Relaxed surfaces of In7Cl9 (Pa-3)

Miller indices refer to the conventional cell with roughly a = 12.2 Å. A slab's termination, or an adsorbate's site, needn't be the most stable one. Unless it was free, the lattice is the bulk crystal's, which may come from another functional.

A (100) slab (36 Cl and 28 In atoms), relaxed in r2SCAN+rVV10:
64
Lattice="12.0488 0 0 0 12.0488 0 0 0 25.1457" pbc="T T F"
Cl 5.597 0.635 7.095
Cl 0.427 6.659 7.095
In 2.689 1.145 7.343
In 3.336 7.169 7.343
In 6.622 3.86 7.465
In 11.451 9.885 7.465
Cl 3.871 3.8 7.709
Cl 2.153 9.824 7.709
In 10.098 2.066 8.653
In 7.976 8.09 8.653
Cl 9.611 5.354 8.946
Cl 8.462 11.378 8.946
Cl 0.653 3.597 9.065
Cl 5.371 9.621 9.065
In 12.008 5.995 9.433
In 6.065 12.019 9.433
Cl 6.006 5.93 9.606
Cl 0.018 11.955 9.606
Cl 3.644 0.64 10.03
Cl 6.716 2.413 9.951
Cl 2.381 6.664 10.03
Cl 11.357 8.438 9.951
In 3.91 3.964 10.527
In 2.114 9.989 10.527
Cl 10.025 2.03 11.462
Cl 8.048 8.055 11.462
In 8.257 5.136 11.611
In 9.817 11.161 11.611
In 0.828 2.154 11.778
In 5.197 8.179 11.778
Cl 11.554 5.49 11.869
Cl 6.519 11.514 11.869
Cl 5.53 5.49 13.277
Cl 0.494 11.514 13.277
In 6.852 2.154 13.367
In 11.221 8.179 13.367
In 2.232 5.136 13.534
In 3.792 11.161 13.534
Cl 4.001 2.03 13.684
Cl 2.023 8.055 13.684
In 9.935 3.964 14.619
In 8.138 9.989 14.619
Cl 9.668 0.64 15.115
Cl 8.405 6.664 15.115
Cl 0.692 2.413 15.195
Cl 5.333 8.438 15.195
Cl 12.031 5.93 15.54
Cl 6.043 11.955 15.54
In 5.984 5.995 15.713
In 0.041 12.019 15.713
Cl 6.678 3.597 16.081
Cl 11.395 9.621 16.081
Cl 3.587 5.354 16.2
Cl 2.437 11.378 16.2
In 4.073 2.066 16.492
In 1.951 8.09 16.492
Cl 9.895 3.8 17.437
Cl 8.178 9.824 17.437
In 0.597 3.86 17.68
In 5.427 9.885 17.68
In 8.713 1.145 17.802
In 9.36 7.169 17.802
Cl 11.622 0.635 18.05
Cl 6.452 6.659 18.05

A (210) slab (72 Cl and 56 In atoms), relaxed in r2SCAN+rVV10 with the first 58 atoms held:
128
Lattice="12.0488 0 0 0 26.9419 0 0 0 27.6163" pbc="T T F"
Cl 8.415 0.309 11.436
Cl 9.658 13.78 11.436
Cl 5.473 2.416 11.693
Cl 0.551 15.887 11.693
In 3.931 5.6 11.854
In 2.093 19.071 11.854
In 2.189 2.256 12.038
In 3.835 15.727 12.038
Cl 0 0 12.206
In 6.024 0 12.206
In 0 13.471 12.206
Cl 6.024 13.471 12.206
In 8.214 11.215 12.375
In 9.859 24.686 12.375
In 9.955 7.871 12.558
In 8.118 21.342 12.558
Cl 11.498 11.055 12.72
Cl 6.576 24.526 12.72
Cl 6.645 6.52 13.009
Cl 2.391 13.162 12.977
Cl 11.428 19.991 13.009
Cl 3.634 26.633 12.977
In 2.189 9.571 13.197
In 3.835 23.042 13.197
Cl 5.473 9.943 13.276
Cl 0.551 23.414 13.276
In 9.955 1.747 13.781
In 8.118 15.218 13.781
In 0.858 5.188 14.007
Cl 10.039 5.386 14.002
In 5.166 18.659 14.007
Cl 8.035 18.857 14.002
Cl 6.645 0.576 14.591
Cl 11.428 14.047 14.591
In 6.883 3.716 14.743
Cl 3.634 7.281 14.685
In 11.191 17.187 14.743
Cl 2.391 20.752 14.685
Cl 4.014 3.593 14.898
Cl 0 8.083 14.901
In 6.024 8.083 14.901
Cl 8.035 12.572 14.903
Cl 2.01 17.064 14.898
In 0 21.553 14.901
Cl 6.024 21.553 14.901
Cl 10.039 26.043 14.903
Cl 8.415 8.885 15.116
In 5.166 12.449 15.058
Cl 9.658 22.355 15.116
In 0.858 25.92 15.058
Cl 0.621 2.118 15.21
Cl 5.403 15.589 15.21
Cl 2.01 10.78 15.8
In 11.191 10.977 15.794
Cl 4.014 24.25 15.8
In 6.883 24.448 15.794
In 3.931 0.947 16.02
In 2.093 14.418 16.02
In 8.442 4.96 7.385
In 9.631 18.431 7.385
Cl 11.361 3.952 7.568
Cl 6.712 17.423 7.568
In 3.493 6.816 7.849
In 2.532 20.287 7.849
Cl 0.69 7.306 7.924
Cl 5.334 20.777 7.924
In 4.956 2.039 8.788
Cl 8.24 2.634 8.818
In 1.068 15.51 8.788
Cl 9.833 16.105 8.818
In 10.953 1.404 9.098
In 7.12 14.874 9.098
Cl 2.438 4.603 9.311
Cl 3.586 18.073 9.311
In 0.03 5.473 9.433
In 5.994 18.944 9.433
Cl 2.205 1.05 9.504
Cl 3.819 14.52 9.504
Cl 6.139 5.432 9.669
Cl 9.628 6.202 9.684
Cl 11.934 18.903 9.669
Cl 8.445 19.673 9.684
Cl 0.711 12.834 9.898
Cl 5.313 26.305 9.898
Cl 3.89 8.057 10.41
In 6.688 8.072 10.449
Cl 2.135 21.528 10.41
In 11.385 21.543 10.449
In 3.829 11.983 10.645
In 2.195 25.454 10.645
Cl 11.483 3.498 11.011
Cl 6.59 16.969 11.011
In 8.227 3.905 11.364
Cl 0.549 6.907 11.44
In 9.846 17.376 11.364
Cl 5.476 20.378 11.44
Cl 6.625 6.158 16.438
Cl 11.448 19.629 16.438
In 9.933 6.638 16.544
In 8.14 20.109 16.544
Cl 9.642 2.832 16.83
Cl 5.298 9.503 16.817
Cl 8.431 16.303 16.83
Cl 0.726 22.974 16.817
Cl 0.605 5.097 16.98
Cl 5.42 18.568 16.98
In 2.629 8.435 17.202
In 3.395 21.906 17.202
In 3.868 4.864 17.447
In 2.156 18.335 17.447
In 9.026 0.132 17.516
In 9.047 13.603 17.516
In 0.125 2.695 17.649
Cl 6.076 2.749 17.552
In 5.9 16.166 17.649
Cl 11.997 16.22 17.552
Cl 11.652 0.225 18.043
Cl 6.422 13.696 18.043
Cl 2.494 2.364 18.342
Cl 3.53 15.835 18.342
In 6.084 0.414 18.97
In 11.989 13.885 18.97
In 8.589 4.096 19.329
In 9.484 17.567 19.329
Cl 11.34 3.411 19.832
Cl 6.733 16.882 19.832
Cl 8.177 1.517 20.232
Cl 9.897 14.988 20.232

A (110) slab (72 Cl and 56 In atoms), relaxed in r2SCAN+rVV10 with the first 80 atoms held:
128
Lattice="12.0488 0 0 0 17.0395 0 0 0 33.1766" pbc="T T F"
In 11.191 4.328 11.43
Cl 11.498 14.91 11.45
Cl 0.621 10.6 11.499
Cl 2.01 4.26 11.616
Cl 11.428 1.301 12.279
Cl 11.498 7.268 12.328
In 8.214 7.646 12.286
In 9.955 11.838 12.303
Cl 5.473 14.031 12.329
Cl 5.403 2.959 12.378
In 3.931 9.461 12.354
In 2.189 13.653 12.371
Cl 8.035 0 13.041
Cl 5.473 6.389 13.207
Cl 6.645 10.699 13.158
In 5.166 16.972 13.227
In 2.093 2.105 13.517
Cl 8.415 4.309 13.629
In 2.189 6.347 13.585
Cl 8.415 13.609 14.409
In 11.191 15.808 14.39
Cl 0 4.26 14.458
In 6.024 4.26 14.458
In 0.858 9.751 14.526
Cl 10.039 9.937 14.458
Cl 3.634 11.951 14.508
Cl 0 12.78 14.458
In 6.024 12.78 14.458
Cl 2.01 15.622 14.458
In 9.859 2.173 15.332
Cl 3.634 4.211 15.287
In 9.955 6.415 15.4
Cl 6.576 2.13 15.71
In 6.883 8.588 15.69
Cl 5.403 14.86 15.759
Cl 4.014 8.52 15.875
Cl 6.645 5.561 16.539
In 9.859 11.906 16.546
In 3.835 0.873 16.631
Cl 0.551 1.251 16.589
Cl 0.621 7.219 16.638
Cl 6.576 11.528 16.588
In 2.093 13.721 16.613
In 8.118 16.098 16.563
Cl 10.039 4.26 17.301
Cl 11.428 14.959 17.418
In 0.858 4.192 17.487
Cl 0.551 10.649 17.467
In 3.931 6.365 17.777
In 3.835 10.607 17.845
Cl 9.658 8.569 17.889
In 0 0 18.718
Cl 6.024 0 18.718
Cl 9.658 0.829 18.669
Cl 4.014 2.843 18.718
In 6.883 3.028 18.65
In 0 8.52 18.718
Cl 6.024 8.52 18.718
Cl 8.035 14.197 18.718
In 5.166 14.011 18.786
Cl 2.391 16.211 18.768
Cl 2.391 8.47 19.547
In 8.214 6.433 19.592
In 8.118 10.675 19.66
In 11.191 12.848 19.95
Cl 0.621 2.08 20.019
Cl 11.498 6.39 19.97
Cl 2.01 12.78 20.135
In 9.955 3.319 20.823
Cl 5.473 5.511 20.849
Cl 11.428 9.82 20.798
Cl 11.498 15.788 20.848
In 8.214 16.166 20.805
In 3.931 0.941 20.873
In 2.189 5.133 20.891
Cl 5.403 11.479 20.898
Cl 8.035 8.52 21.561
Cl 6.645 2.18 21.677
In 5.166 8.452 21.747
Cl 5.473 14.909 21.727
Cl 3.974 0.286 7.317
In 8.828 7.302 8.128
Cl 0.662 9.732 8.1
In 6.009 1.744 8.246
In 3.45 9.317 8.163
Cl 0.772 15.72 8.251
Cl 11.413 6.456 8.913
Cl 0.386 2.241 9.006
In 3.503 15.182 9.001
Cl 9.594 0.066 9.369
In 3.029 2.54 9.461
Cl 9.628 9.284 10.076
In 11.972 17.033 10.125
In 0.038 8.535 10.173
Cl 3.896 11.318 10.192
In 6.663 11.425 10.248
In 5.223 5.628 10.348
Cl 8.07 5.62 10.259
Cl 2.443 7.649 10.297
Cl 6.066 8.546 10.339
Cl 6.001 16.958 10.273
Cl 2.424 0.167 10.966
In 8.244 15.036 11.022
In 8.266 2.146 11.16
In 2.242 10.633 22.017
Cl 8.449 12.612 22.211
In 2.219 14.783 22.155
Cl 0.042 4.234 22.838
In 11.247 7.152 22.829
In 0.639 1.355 22.928
Cl 8.467 5.131 22.88
Cl 2.045 7.16 22.918
Cl 12.025 12.861 22.904
Cl 9.921 1.461 22.985
In 6.062 4.245 23.003
Cl 3.603 3.496 23.101
In 5.947 12.787 23.052
In 9.054 10.24 23.716
Cl 3.569 12.714 23.807
Cl 6.41 10.539 24.171
In 9.527 14.637 24.176
Cl 5.388 6.324 24.264
In 12.033 11.036 24.931
Cl 6.796 14.1 24.925
In 9.474 3.463 25.014
In 2.803 5.477 25.049
Cl 6.686 3.048 25.077
Cl 9.999 12.494 25.859

A (111) slab (72 Cl and 56 In atoms), relaxed in r2SCAN+rVV10 with the first 46 atoms held:
128
Lattice="17.0395 0 0 8.5198 14.7567 0 0 0 27.9921" pbc="T T F"
Cl 7.103 0.818 11.545
Cl 12.78 5.742 11.545
Cl 5.677 8.196 11.545
In 14.867 0.167 12.154
In 1.231 1.798 12.154
In 9.461 12.791 12.154
In 10.625 0.207 12.265
In 3.386 5.452 12.265
In 11.548 9.098 12.265
Cl 4.26 2.459 12.705
Cl 12.78 2.459 12.705
Cl 8.52 9.838 12.705
Cl 17.04 9.838 12.705
In 14.935 4.712 13.145
In 22.531 10.578 13.145
In 13.653 14.223 13.145
In 7.288 3.121 13.256
In 10.692 4.751 13.256
In 7.578 6.884 13.256
Cl 18.457 4.101 13.866
Cl 11.363 11.479 13.866
Cl 21.299 13.933 13.866
Cl 14.08 8.072 14.126
Cl 20.048 8.158 14.126
Cl 16.99 13.283 14.126
In 17.107 7.389 14.682
In 14.884 11.004 14.682
In 19.127 11.121 14.682
Cl 2.08 0.244 14.763
Cl 9.82 1.708 14.843
Cl 15.788 1.68 14.763
Cl 5.089 5.398 14.843
Cl 10.65 7.651 14.843
Cl 7.691 12.833 14.763
Cl 6.39 1.173 15.48
Cl 12.829 4.948 15.48
Cl 6.34 8.636 15.48
In 12.848 1.412 15.673
In 3.319 2.925 15.673
In 9.393 10.42 15.673
In 0 0 16.183
In 8.52 0 16.183
Cl 8.52 4.919 16.18
In 4.26 7.378 16.183
In 12.78 7.378 16.183
Cl 17.04 9.838 16.187
Cl 16.87 3.308 7.302
Cl 22.78 12.956 7.302
Cl 11.469 13.25 7.302
In 14.597 1.003 7.9
In 2.089 1.614 7.9
In 8.872 12.14 7.9
Cl 7.662 2.954 7.962
Cl 10.651 5.159 7.962
Cl 7.247 6.644 7.962
Cl 18.151 6.643 8.108
Cl 13.717 10.473 8.108
Cl 19.251 12.398 8.108
Cl 14.529 5.767 8.478
Cl 21.821 9.699 8.478
Cl 14.769 14.048 8.478
Cl 0 0 9.044
In 8.94 0.59 9.174
In 8.52 4.919 9.244
In 16.793 4.936 9.186
In 4.561 6.719 9.174
In 12.058 7.448 9.174
Cl 17.04 9.838 9.195
In 21.408 12.075 9.186
In 12.918 12.502 9.186
In 5.158 1.985 9.634
In 12.741 3.474 9.634
In 7.66 9.297 9.634
Cl 19.002 3.769 10.062
Cl 10.803 11.173 10.062
Cl 21.314 14.572 10.062
In 18.909 8.319 10.496
In 14.789 8.978 10.496
In 17.42 12.217 10.496
Cl 15.646 3.179 10.702
Cl 23.503 11.96 10.702
Cl 11.97 14.374 10.702
Cl 9.713 3.229 10.784
Cl 6.46 4.73 10.784
Cl 9.386 6.797 10.784
Cl 16.776 6.4 11.334
Cl 20.148 11.328 11.334
Cl 14.194 11.785 11.334
In 16.174 4.38 16.372
In 22.199 11.818 16.372
In 12.745 13.316 16.372
Cl 19.266 6.081 17.018
Cl 12.673 9.788 17.018
Cl 19.18 13.644 17.018
Cl 14.893 7.133 17.577
Cl 20.455 9.331 17.577
Cl 15.771 13.049 17.577
Cl 17.813 1.918 17.668
Cl 9.794 13.128 17.668
Cl 23.512 14.468 17.668
In 6.501 3.757 17.814
In 10.535 3.751 17.814
In 8.523 7.248 17.814
Cl 4.268 0.745 18.276
Cl 8.498 1.445 18.276
Cl 14.26 3.323 18.276
Cl 11.539 6.637 18.276
Cl 5.522 6.675 18.276
Cl 7.031 10.688 18.276
In 17.849 7.85 19.038
In 14.913 10.13 19.038
In 18.356 11.533 19.038
In 11.609 0.288 19.459
In 2.965 4.559 19.459
Cl 8.52 4.919 19.532
In 10.986 9.91 19.459
Cl 17.157 4.926 19.612
Cl 12.727 12.192 19.612
Cl 21.234 12.395 19.612
In 16.068 2.268 19.957
In 13.878 5.839 19.998
In 22.083 9.099 19.998
In 24.081 12.781 19.957
In 10.97 14.464 19.957
In 15.158 14.575 19.998
Cl 19.909 7.064 20.644
Cl 13.202 8.74 20.644
Cl 18.007 13.71 20.644
